Relaxed surfaces of BeSiAs2 (I-42d)

Miller indices refer to the conventional cell with roughly a = 5.3 Å, c = 10.6 Å. A slab's termination, or an adsorbate's site, needn't be the most stable one. Unless it was free, the lattice is the bulk crystal's, which may come from another functional.

A (110) slab (8 As, 4 Be and 4 Si atoms), relaxed in r2SCAN:
16
Lattice="6.5239 0 0 -2.1624 6.1551 0 0 0 19.6653" pbc="T T F"
As 3.281 2.36 6.75
As -1.087 5.368 6.832
Si 3.1 0.227 7.435
Be 5.217 3.188 7.424
As 0.12 2.307 8.839
Be 2.284 2.936 8.78
Si -2.072 6.095 8.841
As 2.257 5.216 8.953
As 3.338 2.138 10.712
Si -0.991 3.018 10.824
As -0.961 5.384 10.827
Be 1.203 6.013 10.886
Be 6.299 0.11 12.242
Si 2.019 3.305 12.23
As -0.006 2.291 12.833
As 2.2 5.438 12.915

A (110) slab with CO added as an adsorbate (8 As, 4 Be, 1 C, 1 O and 4 Si atoms), relaxed in r2SCAN with the first 8 atoms held:
18
Lattice="6.5239 0 0 -2.1624 6.1551 0 0 0 19.6653" pbc="T T F"
As 3.281 2.36 5.5
As -1.087 5.368 5.582
Si 3.1 0.227 6.185
Be 5.217 3.188 6.174
Be 2.284 2.936 7.53
As 0.12 2.307 7.589
Si -2.072 6.095 7.591
As 2.257 5.216 7.703
As 3.337 2.146 9.473
Si -0.989 3.025 9.563
As -0.964 5.391 9.562
Be 1.201 6.011 9.615
Si 2.028 3.329 10.996
Be 6.502 0.038 11.244
As -0.01 2.344 11.588
As 2.204 5.467 11.649
C -1.482 5.711 12.755
O -1.167 5.461 13.812

A (110) slab with CO added as an adsorbate (8 As, 4 Be, 1 C, 1 O and 4 Si atoms), relaxed in r2SCAN with the first 8 atoms held:
18
Lattice="6.5239 0 0 -2.1624 6.1551 0 0 0 19.6653" pbc="T T F"
As 3.281 2.36 5.5
As -1.087 5.368 5.582
Si 3.1 0.227 6.185
Be 5.217 3.188 6.174
Be 2.284 2.936 7.53
As 0.12 2.307 7.589
Si -2.072 6.095 7.591
As 2.257 5.216 7.703
As 3.33 2.145 9.415
Si -1 3.018 9.565
As -0.956 5.384 9.581
Be 1.218 6.041 9.634
Be 6.283 0.075 10.998
Si 2.069 3.197 11.109
As -0.068 2.254 11.584
As 2.171 5.446 11.625
C 2.852 2.584 12.732
O 3.236 2.364 13.774

A (110) slab with CO added as an adsorbate (8 As, 4 Be, 1 C, 1 O and 4 Si atoms), relaxed in r2SCAN with the first 8 atoms held:
18
Lattice="6.5239 0 0 -2.1624 6.1551 0 0 0 19.6653" pbc="T T F"
As 3.281 2.36 5.5
As -1.087 5.368 5.582
Si 3.1 0.227 6.185
Be 5.217 3.188 6.174
Be 2.284 2.936 7.53
As 0.12 2.307 7.589
Si -2.072 6.095 7.591
As 2.257 5.216 7.703
As 3.336 2.134 9.464
Si -0.992 3.014 9.574
As -0.959 5.381 9.576
Be 1.207 6.008 9.646
Be 6.305 0.109 10.995
Si 2.014 3.302 10.978
As -0.009 2.29 11.582
As 2.211 5.429 11.671
C 1.341 4.54 15.26
O 1.537 5.557 15.704
